Relaxed point defects in Nb3Zr13N16 (P-6m2)

Each is one defect in a periodic cell, named by the atoms that it adds and removes. Nearby atoms may have rearranged, and its site needn't be the most stable one. Unless it was free, the lattice is the bulk crystal's, which may come from another functional.

One N vacancy (N47Nb9Zr39), relaxed in r2SCAN:
95
Lattice="0 0 10.8243 9.5181 5.4953 0 -9.5181 5.4953 0" pbc="T T T"
Nb 1.505 0.869 0.02
Nb 3.173 3.758 0.02
Nb -4.678 6.364 0.02
N -3.173 1.832 1.339
N -0.044 1.807 1.342
N -4.716 4.554 1.342
N 1.586 4.63 1.342
N 4.759 4.63 1.342
N -3.129 7.302 1.342
N 0 7.327 1.339
N 1.543 10.05 1.342
N -1.598 4.586 1.365
N 7.944 4.586 1.365
N 3.173 7.313 1.365
Zr 1.633 2.721 2.641
Zr 4.712 2.721 2.641
Zr -6.345 5.549 2.641
Zr 0.03 0.017 2.696
Zr -1.568 2.742 2.712
Zr -4.764 2.767 2.712
Zr -3.203 5.513 2.696
Zr 0.014 5.482 2.712
Zr 3.173 5.46 2.696
Zr 6.331 5.482 2.712
Zr -1.605 8.238 2.712
Zr 1.591 8.262 2.712
N 1.578 0.911 4
N -6.345 3.664 3.983
N -3.167 3.664 3.978
N 0.001 3.663 3.983
N 3.173 3.673 4
N 6.345 3.663 3.983
N -4.751 6.407 4
N -1.584 6.407 3.978
N 1.589 6.416 3.978
N 4.756 6.416 3.978
N 7.929 6.407 3.978
N -0.005 9.159 3.978
Zr -3.173 1.832 5.411
Zr 0.004 1.831 5.415
Zr 3.173 1.832 5.417
Zr -7.93 4.583 5.415
Zr -4.761 4.583 5.415
Zr -1.593 4.583 5.42
Zr 1.589 4.576 5.415
Zr 4.757 4.576 5.415
Zr 7.938 4.583 5.42
Zr -3.176 7.327 5.415
Zr 0 7.327 5.411
Zr 3.173 7.319 5.42
N -1.584 0.916 6.847
N 1.575 0.909 6.847
N -6.345 3.669 6.848
N -3.174 3.666 6.847
N 0.005 3.661 6.848
N 3.173 3.677 6.847
N 6.34 3.661 6.848
N -4.748 6.405 6.847
N -1.589 6.411 6.847
N 1.588 6.409 6.847
N 4.758 6.409 6.847
N 0.001 9.161 6.847
Zr -1.576 2.742 8.098
Zr 1.615 2.731 8.14
Zr 4.73 2.731 8.14
Zr -4.759 2.759 8.098
Zr -6.345 5.529 8.14
Zr 0.01 5.489 8.098
Zr 6.335 5.489 8.098
Zr -1.597 8.237 8.098
Zr 1.587 8.255 8.098
Zr 0.014 0.008 8.152
Zr -3.187 5.503 8.152
Zr 3.173 5.479 8.152
N -3.173 1.832 9.475
N -0.031 1.851 9.455
N -4.76 4.543 9.455
N -1.6 4.587 9.463
N 1.554 4.597 9.455
N 4.791 4.597 9.455
N 7.945 4.587 9.463
N -3.142 7.346 9.455
N 0 7.327 9.475
N 3.173 7.311 9.463
N 1.587 10.038 9.455
N 3.173 1.832 9.613
Nb -3.167 3.643 10.82
Zr -0.003 3.665 10.821
Zr 6.348 3.665 10.821
Nb -1.566 6.416 10.82
Nb 1.572 6.427 10.82
Nb 4.773 6.427 10.82
Nb 7.911 6.416 10.82
Nb -0.006 9.139 10.82
Zr 3.173 9.155 10.821
